Relaxed structures from a DFT study of an adlayer of N(CH3)2 on Al-terminated γ-TiAl(110)

They can include metastable forms and reference structures, such as a clean host or a free molecule. Learned potentials proposed many of the starting structures, and made any amorphous part.

A slab (Al48C16H48N8Ti36), relaxed in rev-vdW-DF2 with the first 48 atoms held:
156
Lattice="12.1905 0 0 -4.0635 11.2331 0 0 0 27.5" pbc="T T F"
Al 0 1.404 6
Al 4.064 1.404 6
Al 8.127 1.404 6
Al 0 4.212 6
Al 4.064 4.212 6
Al 8.127 4.212 6
Al 0 7.021 6
Al 4.064 7.021 6
Al 8.127 7.021 6
Al 0 9.829 6
Al 4.064 9.829 6
Al 8.127 9.829 6
Ti 2.032 0 7.404
Ti 6.095 0 7.404
Ti 10.159 0 7.404
Ti 2.032 2.808 7.404
Ti 6.095 2.808 7.404
Ti 10.159 2.808 7.404
Ti -2.032 5.617 7.404
Ti 2.032 5.617 7.404
Ti 6.095 5.617 7.404
Ti -2.032 8.425 7.404
Ti 2.032 8.425 7.404
Ti 6.095 8.425 7.404
Al 0 1.404 8.808
Al 4.064 1.404 8.808
Al 8.127 1.404 8.808
Al 0 4.212 8.808
Al 4.064 4.212 8.808
Al 8.127 4.212 8.808
Al 0 7.021 8.808
Al 4.064 7.021 8.808
Al 8.127 7.021 8.808
Al 0 9.829 8.808
Al 4.064 9.829 8.808
Al 8.127 9.829 8.808
Ti 2.032 0 10.212
Ti 6.095 0 10.212
Ti 10.159 0 10.212
Ti 2.032 2.808 10.212
Ti 6.095 2.808 10.212
Ti 10.159 2.808 10.212
Ti -2.032 5.617 10.212
Ti 2.032 5.617 10.212
Ti 6.095 5.617 10.212
Ti -2.032 8.425 10.212
Ti 2.032 8.425 10.212
Ti 6.095 8.425 10.212
Al -0.024 1.444 11.627
Al 4.087 1.364 11.627
Al 8.127 1.404 11.611
Al 0.03 4.171 11.619
Al 4.064 4.212 11.611
Al 8.097 4.253 11.619
Al 0 7.02 11.611
Al 8.151 6.981 11.627
Al 4.04 7.061 11.627
Al 4.093 9.788 11.619
Al 8.127 9.829 11.611
Al -0.03 9.87 11.619
Ti 1.865 0.026 12.994
Ti 2.199 2.782 12.994
Ti 10.013 2.83 12.966
Ti -1.886 5.594 12.966
Ti 5.929 5.643 12.994
Ti 1.886 8.446 12.966
Ti 6.262 8.399 12.994
Ti 2.178 11.211 12.966
Ti 6.093 2.812 13.05
Ti 2.034 5.612 13.05
Ti -2.034 8.429 13.05
Ti 6.098 11.228 13.05
Al -0.105 1.432 14.412
Al 4.168 1.375 14.412
Al 0.075 4.192 14.376
Al 8.052 4.232 14.376
Al 3.958 7.049 14.412
Al 8.233 6.992 14.411
Al -0.075 9.848 14.376
Al 4.138 9.809 14.376
Al 8.127 1.404 14.637
Al -0.001 7.02 14.637
Al 4.063 4.212 14.775
Al 8.127 9.829 14.775
N 0.035 2.828 15.855
N 8.092 5.596 15.854
N 4.099 8.445 15.855
N -0.035 11.212 15.855
H 1.943 0.245 16.033
H 2.12 2.56 16.033
H 6.007 5.864 16.034
H 6.184 8.178 16.033
H 10.146 2.925 16.266
H 10.172 5.498 16.265
H 2.019 8.54 16.267
H 2.045 11.116 16.265
N 8.128 1.405 16.491
N 0.001 7.02 16.491
N 4.064 4.212 16.649
N 8.127 9.828 16.648
C 2.804 0.018 16.671
C 1.26 2.789 16.67
H 6.622 2.831 16.693
H 1.506 5.593 16.691
C 6.868 5.635 16.67
H -1.503 8.447 16.694
C 5.324 8.406 16.67
H 5.568 11.21 16.691
C 11.104 2.993 16.795
C 9.214 5.431 16.794
C 2.978 8.61 16.795
C 1.087 11.047 16.794
H 11.855 0.639 16.898
H 4.398 2.167 16.897
H 3.73 6.256 16.899
H 8.464 7.784 16.897
H 1.442 3.751 17.162
H 6.687 4.673 17.162
H 5.506 9.368 17.162
H -1.441 10.289 17.163
C 8.93 0.548 17.313
C 7.325 2.26 17.314
H -1.003 3.958 17.311
H 9.131 4.466 17.31
C 0.804 6.164 17.313
C -0.801 7.876 17.314
H 3.06 9.575 17.31
H 1.004 10.082 17.309
H 2.902 0.783 17.453
H 1.161 2.024 17.453
C 4.207 3.062 17.497
C 3.922 5.361 17.498
H 6.967 6.4 17.453
H 5.226 7.641 17.453
C 8.271 8.679 17.496
C 7.984 10.977 17.497
H 5.115 0.59 17.574
H 11.14 2.217 17.574
H 9.18 6.207 17.573
H 3.014 7.834 17.575
H 7.943 2.967 17.912
H 0.187 5.456 17.91
H -0.182 8.583 17.911
H 4.248 11.073 17.909
H 9.514 1.125 18.058
H 6.741 1.681 18.058
H 3.303 2.888 18.12
H 4.826 5.535 18.121
H 1.388 6.742 18.057
H -1.384 7.297 18.059
H 7.367 8.504 18.12
H -3.302 11.152 18.12
H 5.045 3.18 18.215
H 3.084 5.243 18.216
H -3.082 8.797 18.214
H 7.146 10.859 18.215

A slab (Al48C18H54N9Ti36), relaxed in rev-vdW-DF2 with the first 48 atoms held:
165
Lattice="12.1905 0 0 -4.0635 11.2331 0 0 0 27.5" pbc="T T F"
Al 0 1.404 6
Al 4.064 1.404 6
Al 8.127 1.404 6
Al 0 4.212 6
Al 4.064 4.212 6
Al 8.127 4.212 6
Al 0 7.021 6
Al 4.064 7.021 6
Al 8.127 7.021 6
Al 0 9.829 6
Al 4.064 9.829 6
Al 8.127 9.829 6
Ti 2.032 0 7.404
Ti 6.095 0 7.404
Ti 10.159 0 7.404
Ti 2.032 2.808 7.404
Ti 6.095 2.808 7.404
Ti 10.159 2.808 7.404
Ti -2.032 5.617 7.404
Ti 2.032 5.617 7.404
Ti 6.095 5.617 7.404
Ti -2.032 8.425 7.404
Ti 2.032 8.425 7.404
Ti 6.095 8.425 7.404
Al 0 1.404 8.808
Al 4.064 1.404 8.808
Al 8.127 1.404 8.808
Al 0 4.212 8.808
Al 4.064 4.212 8.808
Al 8.127 4.212 8.808
Al 0 7.021 8.808
Al 4.064 7.021 8.808
Al 8.127 7.021 8.808
Al 0 9.829 8.808
Al 4.064 9.829 8.808
Al 8.127 9.829 8.808
Ti 2.032 0 10.212
Ti 6.095 0 10.212
Ti 10.159 0 10.212
Ti 2.032 2.808 10.212
Ti 6.095 2.808 10.212
Ti 10.159 2.808 10.212
Ti -2.032 5.617 10.212
Ti 2.032 5.617 10.212
Ti 6.095 5.617 10.212
Ti -2.032 8.425 10.212
Ti 2.032 8.425 10.212
Ti 6.095 8.425 10.212
Al 4.081 1.343 11.563
Al 0.006 1.421 11.634
Al 8.121 1.414 11.569
Al 4.091 4.184 11.556
Al 8.083 4.263 11.567
Al 4.074 7.032 11.576
Al 4.072 9.817 11.59
Al 0.015 4.21 11.725
Al 0.023 7.006 11.683
Al 8.096 7.06 11.69
Al 0.017 9.819 11.714
Al 8.068 9.817 11.666
Ti 2.206 2.78 12.945
Ti 6.092 2.824 12.93
Ti 10.081 5.645 12.948
Ti 6.205 0.024 12.994
Ti 10.057 0.018 13.023
Ti 9.937 2.879 12.972
Ti 2.283 5.565 13.003
Ti 5.96 5.604 13.054
Ti 2.125 8.413 13.081
Ti 5.999 8.361 13.117
Ti -2.023 8.467 13.09
Ti -2.106 11.142 13.129
Al 4.23 1.341 14.157
Al -0.273 1.442 14.243
Al 8.031 4.278 14.242
Al 4.062 9.849 14.316
Al 0.365 7.032 14.413
Al 0.123 4.21 14.507
Al 4.008 4.117 14.714
Al 4.021 7.023 14.829
H -2.317 7.565 14.792
N -2.808 9.72 14.786
H 2.179 0.57 14.873
Al 8.379 1.424 14.882
Al 7.387 9.813 14.961
Al 0.88 9.933 15.006
Al 7.061 6.829 15.187
C -2.333 8.517 15.459
C -2.366 10.915 15.48
N 0.132 2.616 15.768
H 6.417 3.303 15.882
N -0.054 5.735 15.855
H 10.004 5.734 15.851
H -1.326 8.645 15.871
H 0.865 0.154 16.006
H 2.239 2.46 16.006
H 10.289 3.001 16.138
H 9.167 8.18 16.244
H -1.552 10.678 16.167
H 5.629 1.814 16.304
N 4.421 3.59 16.479
H 1.981 5.537 16.453
H 2.889 10.787 16.532
C 1.321 2.416 16.608
C 5.676 2.881 16.579
H 7.938 4.362 16.578
C -1.347 5.82 16.556
H 5.233 9.848 16.601
C 11.148 2.551 16.655
N 3.959 7.2 16.689
H 2.441 8.662 16.669
H 3.988 0.978 16.802
N 8.147 1.287 16.751
N 0.29 10.122 16.787
N 7.312 10.111 16.833
H 10.89 1.51 16.905
C 0.985 5.65 16.901
N 7.706 6.444 16.889
H -1.436 6.758 17.125
H 1.283 1.468 17.158
H 0.264 8.072 17.213
C 7.315 0.244 17.305
H -1.432 5.002 17.282
H 5.315 5.704 17.296
H 1.37 3.194 17.371
C 7.876 5.108 17.386
C 3.104 8.136 17.369
C 5.975 10.072 17.382
C 4.015 0.116 17.483
H 0.996 6.545 17.534
H 6.073 2.94 17.603
H 9.072 3.004 17.61
H -0.85 3.097 17.595
H 0.762 4.811 17.575
C 4.732 6.53 17.71
H 7.652 8.338 17.742
C 0.082 9.028 17.711
H -2.939 10.193 17.738
H 6.437 0.671 17.815
C 3.79 3.644 17.783
H 2.97 4.365 17.811
H 5.71 11.034 17.843
C 8.557 2.089 17.889
H 3.68 8.89 17.936
C 8.203 10.446 17.936
H 3.017 0.046 17.967
H 8.802 5.025 17.988
C 7.918 7.323 18.018
H 3.397 2.662 18.115
H 7.045 4.797 18.055
H 2.479 7.619 18.126
H -0.958 9.013 18.108
H 3.78 10.887 18.077
H 0.021 0.286 18.215
H 5.408 7.235 18.224
H 5.88 9.291 18.165
H 4.723 0.35 18.301
H 8.978 7.304 18.361
H 7.686 2.381 18.511
H 4.06 6.133 18.498
H 9.223 1.518 18.573
H 4.52 3.952 18.555
H 0.754 9.088 18.591
H 7.314 7.014 18.896
H 7.918 9.894 18.853

A slab (Al48C18H54N9Ti36), relaxed in rev-vdW-DF2 with the first 48 atoms held:
165
Lattice="12.1905 0 0 -4.0635 11.2331 0 0 0 27.5" pbc="T T F"
Al 0 1.404 6
Al 4.064 1.404 6
Al 8.127 1.404 6
Al 0 4.212 6
Al 4.064 4.212 6
Al 8.127 4.212 6
Al 0 7.021 6
Al 4.064 7.021 6
Al 8.127 7.021 6
Al 0 9.829 6
Al 4.064 9.829 6
Al 8.127 9.829 6
Ti 2.032 0 7.404
Ti 6.095 0 7.404
Ti 10.159 0 7.404
Ti 2.032 2.808 7.404
Ti 6.095 2.808 7.404
Ti 10.159 2.808 7.404
Ti -2.032 5.617 7.404
Ti 2.032 5.617 7.404
Ti 6.095 5.617 7.404
Ti -2.032 8.425 7.404
Ti 2.032 8.425 7.404
Ti 6.095 8.425 7.404
Al 0 1.404 8.808
Al 4.064 1.404 8.808
Al 8.127 1.404 8.808
Al 0 4.212 8.808
Al 4.064 4.212 8.808
Al 8.127 4.212 8.808
Al 0 7.021 8.808
Al 4.064 7.021 8.808
Al 8.127 7.021 8.808
Al 0 9.829 8.808
Al 4.064 9.829 8.808
Al 8.127 9.829 8.808
Ti 2.032 0 10.212
Ti 6.095 0 10.212
Ti 10.159 0 10.212
Ti 2.032 2.808 10.212
Ti 6.095 2.808 10.212
Ti 10.159 2.808 10.212
Ti -2.032 5.617 10.212
Ti 2.032 5.617 10.212
Ti 6.095 5.617 10.212
Ti -2.032 8.425 10.212
Ti 2.032 8.425 10.212
Ti 6.095 8.425 10.212
Al 4.091 1.348 11.584
Al 8.113 1.384 11.591
Al 4.101 4.198 11.579
Al 8.086 4.246 11.562
Al -0.017 6.979 11.63
Al 4.082 7.054 11.603
Al 8.119 7.077 11.649
Al 4.067 9.804 11.626
Al 0.008 1.421 11.659
Al 0.001 4.197 11.724
Al -0.006 9.826 11.659
Al 8.094 9.856 11.651
Ti 6.117 2.796 12.924
Ti 2.237 2.777 12.973
Ti 9.931 2.867 12.994
Ti 2.24 5.565 12.99
Ti 6.038 5.648 12.983
Ti 10.025 5.647 12.951
Ti 1.956 8.389 12.965
Ti 2.118 11.188 13.04
Ti 10.029 0.01 13.105
Ti 6.148 8.444 13.06
Ti -2.002 8.479 13.093
Ti -2.059 11.159 13.118
Al 4.307 1.37 14.213
Al -0.26 1.468 14.287
Al 7.99 4.266 14.265
Al 0.203 6.968 14.343
Al 4.062 7.017 14.44
Al 0.108 4.225 14.483
Al 4.001 9.767 14.501
Al 4.194 4.187 14.678
H -2.352 7.575 14.742
H 2.257 0.588 14.829
Al 8.116 1.455 14.77
N -2.822 9.762 14.792
Al 0.748 9.846 14.958
Al 7.008 6.85 15.136
Al 7.393 9.965 15.096
C -2.428 8.514 15.437
C -2.279 10.939 15.455
N 0.294 2.683 15.767
H 9.84 5.714 15.832
H 2.382 2.305 15.914
N -0.22 5.729 15.858
H 1.002 0.216 16.024
N 3.902 8.332 15.973
H -1.469 8.601 15.953
H 10.456 3.08 16.139
H 1.843 7.921 16.119
H 8.992 8.138 16.131
H -1.447 10.667 16.104
H 1.786 5.364 16.389
N 4.439 4.131 16.53
C -1.521 5.803 16.55
N 7.953 1.395 16.637
H 5.407 2.273 16.625
C 1.513 2.458 16.569
H 7.245 4.363 16.596
H 5.897 8.716 16.573
H 2.55 11.007 16.581
C -0.877 2.642 16.665
C 2.676 8.219 16.765
N 0.214 9.901 16.779
H 4.246 0.753 16.892
H 11.06 1.61 16.92
C 0.826 5.551 16.884
H 3.675 6.025 16.894
N 7.344 6.455 16.907
C 4.945 8.394 17.002
N 7.557 10.356 16.995
H -1.634 6.735 17.123
H 0.006 7.847 17.127
H 5.609 11.159 17.141
H 1.386 1.589 17.231
H 1.751 3.312 17.211
C 7.187 0.373 17.301
C 4.891 2.991 17.278
H 8.999 3.116 17.251
H -1.617 4.982 17.272
H 2.444 9.169 17.256
C 4.016 5.147 17.447
C 7.49 5.105 17.374
H 0.572 4.702 17.532
H 5.089 7.42 17.481
H -2.68 9.674 17.542
C 0.033 11.118 17.537
H -0.692 3.192 17.604
H 0.93 6.417 17.55
H 2.795 7.465 17.557
C 8.456 2.271 17.668
H 8.512 4.918 17.75
C -0.012 8.791 17.673
H 4.052 2.49 17.81
H 7.411 8.364 17.768
H 4.643 9.113 17.773
C 6.451 10.864 17.781
C -3.53 10.235 17.936
H 3.753 10.924 17.913
H 6.475 0.83 18.011
C 7.575 7.322 18.039
H -0.98 11.194 17.982
H 5.607 3.282 18.071
H 3.183 4.813 18.11
H 4.835 5.459 18.129
H 6.814 4.907 18.231
H -0.993 8.859 18.188
H 7.628 2.671 18.287
H -3.161 11.23 18.266
H 10.827 0.513 18.375
H 9.126 1.739 18.374
H 8.61 7.216 18.435
H 0.742 11.192 18.384
H 0.748 8.735 18.482
H 6.113 10.128 18.539
H 6.899 7.066 18.884
H 8.343 9.722 18.866

A slab (Al48C18H54N9Ti36), relaxed in rev-vdW-DF2 with the first 48 atoms held:
165
Lattice="12.1905 0 0 -4.0635 11.2331 0 0 0 27.5" pbc="T T F"
Al 0 1.404 6
Al 4.064 1.404 6
Al 8.127 1.404 6
Al 0 4.212 6
Al 4.064 4.212 6
Al 8.127 4.212 6
Al 0 7.021 6
Al 4.064 7.021 6
Al 8.127 7.021 6
Al 0 9.829 6
Al 4.064 9.829 6
Al 8.127 9.829 6
Ti 2.032 0 7.404
Ti 6.095 0 7.404
Ti 10.159 0 7.404
Ti 2.032 2.808 7.404
Ti 6.095 2.808 7.404
Ti 10.159 2.808 7.404
Ti -2.032 5.617 7.404
Ti 2.032 5.617 7.404
Ti 6.095 5.617 7.404
Ti -2.032 8.425 7.404
Ti 2.032 8.425 7.404
Ti 6.095 8.425 7.404
Al 0 1.404 8.808
Al 4.064 1.404 8.808
Al 8.127 1.404 8.808
Al 0 4.212 8.808
Al 4.064 4.212 8.808
Al 8.127 4.212 8.808
Al 0 7.021 8.808
Al 4.064 7.021 8.808
Al 8.127 7.021 8.808
Al 0 9.829 8.808
Al 4.064 9.829 8.808
Al 8.127 9.829 8.808
Ti 2.032 0 10.212
Ti 6.095 0 10.212
Ti 10.159 0 10.212
Ti 2.032 2.808 10.212
Ti 6.095 2.808 10.212
Ti 10.159 2.808 10.212
Ti -2.032 5.617 10.212
Ti 2.032 5.617 10.212
Ti 6.095 5.617 10.212
Ti -2.032 8.425 10.212
Ti 2.032 8.425 10.212
Ti 6.095 8.425 10.212
Al 4.091 1.348 11.583
Al 8.113 1.383 11.592
Al 4.102 4.198 11.579
Al 8.086 4.246 11.562
Al -0.017 6.979 11.63
Al 4.082 7.054 11.604
Al 8.119 7.077 11.648
Al 4.068 9.803 11.626
Al 0.009 1.421 11.659
Al 0.001 4.197 11.724
Al -0.006 9.826 11.659
Al 8.094 9.856 11.651
Ti 6.117 2.795 12.923
Ti 2.237 2.777 12.972
Ti 9.932 2.867 12.994
Ti 2.24 5.565 12.99
Ti 6.04 5.648 12.983
Ti 10.023 5.647 12.951
Ti 1.955 8.388 12.965
Ti 2.118 11.186 13.04
Ti 10.03 0.01 13.105
Ti 6.15 8.445 13.06
Ti -2.004 8.479 13.095
Ti -2.06 11.158 13.118
Al 4.308 1.369 14.212
Al -0.258 1.469 14.287
Al 7.99 4.264 14.265
Al 0.201 6.967 14.342
Al 4.062 7.015 14.439
Al 0.107 4.223 14.483
Al 4.001 9.767 14.501
Al 4.196 4.188 14.676
H -2.354 7.576 14.745
H 2.256 0.589 14.828
Al 8.115 1.453 14.767
N -2.821 9.764 14.795
Al 0.75 9.847 14.96
Al 7.011 6.85 15.135
Al 7.395 9.967 15.098
C -2.427 8.515 15.44
C -2.278 10.941 15.457
N 0.303 2.682 15.767
H 9.839 5.711 15.829
H 2.394 2.311 15.901
N -0.22 5.726 15.858
H 1.004 0.219 16.026
N 3.902 8.33 15.971
H -1.467 8.601 15.954
H 10.462 3.05 16.148
H 1.843 7.919 16.118
H 8.994 8.141 16.137
H -1.445 10.671 16.105
H 1.787 5.37 16.389
N 4.444 4.132 16.528
C -1.522 5.795 16.548
N 7.955 1.397 16.635
H 5.411 2.273 16.618
C 1.528 2.462 16.561
H 7.249 4.369 16.601
H 5.897 8.714 16.573
H 2.553 11.008 16.589
C -0.86 2.631 16.673
C 2.676 8.217 16.764
N 0.216 9.899 16.781
H 4.258 0.75 16.902
H 11.096 1.598 16.941
C 0.825 5.552 16.884
H 3.674 6.023 16.896
N 7.35 6.461 16.907
C 4.945 8.39 17
N 7.556 10.36 16.996
H -1.636 6.725 17.127
H -0.001 7.844 17.121
H 5.604 11.152 17.14
H 1.408 1.594 17.226
H 8.999 3.123 17.234
H 1.767 3.318 17.2
C 7.19 0.379 17.305
C 4.897 2.991 17.274
H -1.619 4.97 17.265
H 2.445 9.168 17.254
C 4.016 5.144 17.448
C 7.491 5.112 17.379
H 0.576 4.701 17.53
H 5.091 7.414 17.476
H -2.678 9.69 17.546
C 0.04 11.113 17.544
H -0.679 3.194 17.605
H 0.925 6.416 17.552
H 2.794 7.463 17.556
C 8.462 2.278 17.659
C -0.014 8.786 17.671
H 4.059 2.49 17.806
H 8.511 4.924 17.76
H 7.42 8.372 17.762
H 4.642 9.106 17.774
C 6.446 10.859 17.781
C -3.531 10.246 17.939
H 3.756 10.932 17.921
H 6.478 0.839 18.013
C 7.581 7.33 18.037
H -0.974 11.193 17.988
H 5.616 3.28 18.065
H 3.182 4.806 18.108
H 4.832 5.456 18.133
H 6.81 4.917 18.233
H -0.994 8.857 18.188
H 0.896 0.01 18.268
H 7.637 2.678 18.282
H 10.814 0.506 18.381
H 9.14 1.752 18.362
H 8.615 7.224 18.435
H 0.748 11.18 18.391
H 0.747 8.724 18.479
H 6.109 10.117 18.535
H 6.903 7.079 18.881
H 8.344 9.731 18.868

A slab (Al48C18H54N9Ti36), relaxed in rev-vdW-DF2 with the first 48 atoms held:
165
Lattice="12.1905 0 0 -4.0635 11.2331 0 0 0 27.5" pbc="T T F"
Al 0 1.404 6
Al 4.064 1.404 6
Al 8.127 1.404 6
Al 0 4.212 6
Al 4.064 4.212 6
Al 8.127 4.212 6
Al 0 7.021 6
Al 4.064 7.021 6
Al 8.127 7.021 6
Al 0 9.829 6
Al 4.064 9.829 6
Al 8.127 9.829 6
Ti 2.032 0 7.404
Ti 6.095 0 7.404
Ti 10.159 0 7.404
Ti 2.032 2.808 7.404
Ti 6.095 2.808 7.404
Ti 10.159 2.808 7.404
Ti -2.032 5.617 7.404
Ti 2.032 5.617 7.404
Ti 6.095 5.617 7.404
Ti -2.032 8.425 7.404
Ti 2.032 8.425 7.404
Ti 6.095 8.425 7.404
Al 0 1.404 8.808
Al 4.064 1.404 8.808
Al 8.127 1.404 8.808
Al 0 4.212 8.808
Al 4.064 4.212 8.808
Al 8.127 4.212 8.808
Al 0 7.021 8.808
Al 4.064 7.021 8.808
Al 8.127 7.021 8.808
Al 0 9.829 8.808
Al 4.064 9.829 8.808
Al 8.127 9.829 8.808
Ti 2.032 0 10.212
Ti 6.095 0 10.212
Ti 10.159 0 10.212
Ti 2.032 2.808 10.212
Ti 6.095 2.808 10.212
Ti 10.159 2.808 10.212
Ti -2.032 5.617 10.212
Ti 2.032 5.617 10.212
Ti 6.095 5.617 10.212
Ti -2.032 8.425 10.212
Ti 2.032 8.425 10.212
Ti 6.095 8.425 10.212
Al 4.08 1.345 11.58
Al 0.012 1.426 11.634
Al 8.116 1.418 11.577
Al 4.099 4.178 11.553
Al 8.071 4.268 11.57
Al 4.083 7.028 11.574
Al 4.07 9.808 11.581
Al 0.02 4.225 11.721
Al 0.02 7.001 11.669
Al 8.087 7.069 11.683
Al 0.015 9.811 11.709
Al 8.074 9.822 11.668
Ti 6.087 2.828 12.949
Ti 9.956 2.908 12.932
Ti 10.052 5.666 12.942
Ti 6.179 0.006 12.973
Ti 10.053 0.005 13.005
Ti 2.203 2.79 12.961
Ti 2.326 5.549 13.023
Ti 5.952 5.603 13.096
Ti 2.142 8.384 13.073
Ti 6.006 8.356 13.132
Ti -2.025 8.475 13.09
Ti -2.09 11.153 13.156
Al 4.253 1.348 14.204
Al -0.296 1.432 14.239
Al 8.029 4.277 14.255
Al 4.054 9.846 14.292
Al 0.331 7.025 14.351
Al 0.077 4.177 14.473
Al 8.355 1.479 14.718
Al 4.017 4.069 14.79
H -2.408 7.575 14.778
N -2.825 9.741 14.8
H 2.214 0.56 14.923
Al 4.001 7.036 14.876
Al 0.871 9.861 14.991
Al 7.366 9.858 14.992
Al 7.094 6.856 15.217
C -2.336 8.526 15.438
C -2.37 10.918 15.518
N 0.021 2.612 15.771
N -0.038 5.712 15.773
H 10.028 5.694 15.843
H -1.297 8.628 15.774
H 0.86 0.181 16.018
H 6.201 2.817 15.998
H 2.12 2.513 16.085
H 10.171 3.037 16.097
H -1.583 10.658 16.23
H 1.975 5.274 16.277
H -2.967 8.214 16.277
H 3.496 10.417 16.417
H 6.204 0.299 16.452
C -1.303 5.801 16.52
N 8.098 1.236 16.566
C 11.003 2.543 16.617
N 4.286 3.515 16.585
H 5.27 9.451 16.601
C 1.183 2.443 16.653
H 7.851 4.424 16.656
N 3.97 7.199 16.741
H 4.077 0.897 16.807
H 10.713 1.5 16.814
C 1.063 5.652 16.757
H 2.429 8.638 16.84
N 0.273 10.024 16.776
C 7.213 0.141 16.862
C 5.595 2.984 16.897
N 7.794 6.521 16.915
N 7.236 10.167 16.867
H -1.394 6.746 17.074
H 1.157 1.493 17.203
H 5.318 5.649 17.216
H 1.3 6.632 17.177
H 0.183 7.975 17.228
H -1.348 4.994 17.261
H 5.527 2.032 17.444
H 1.171 3.221 17.418
C 7.966 5.194 17.436
C 5.904 9.904 17.378
C 4.093 0.031 17.488
C 3.132 8.102 17.49
H 8.882 2.923 17.586
H -1.009 3.047 17.583
H 6.13 3.669 17.568
H 0.771 5.001 17.595
C 4.779 6.472 17.695
H 7.896 8.448 17.707
C 0.019 8.943 17.705
C 8.401 1.967 17.785
H -3.081 10.582 17.826
H 5.417 10.818 17.752
C 3.604 3.621 17.863
H 2.769 4.323 17.851
H 8.961 5.064 17.904
H 3.062 11.185 17.948
H 3.114 0.011 18.015
C 8.063 7.419 18.018
C 8.028 10.629 17.999
H 3.716 8.854 18.057
H -1.027 8.963 18.085
H 3.235 2.635 18.215
H 7.232 4.972 18.24
H 5.508 7.132 18.198
H 5.941 9.182 18.219
H 4.852 0.219 18.273
H 11.831 0.43 18.305
H 2.551 7.553 18.262
H 7.494 2.181 18.377
H 9.109 7.312 18.384
H 9.075 1.391 18.457
H 4.14 6.057 18.498
H 4.305 3.97 18.645
H 0.679 8.995 18.595
H 7.417 7.199 18.894
H 7.831 10.002 18.893
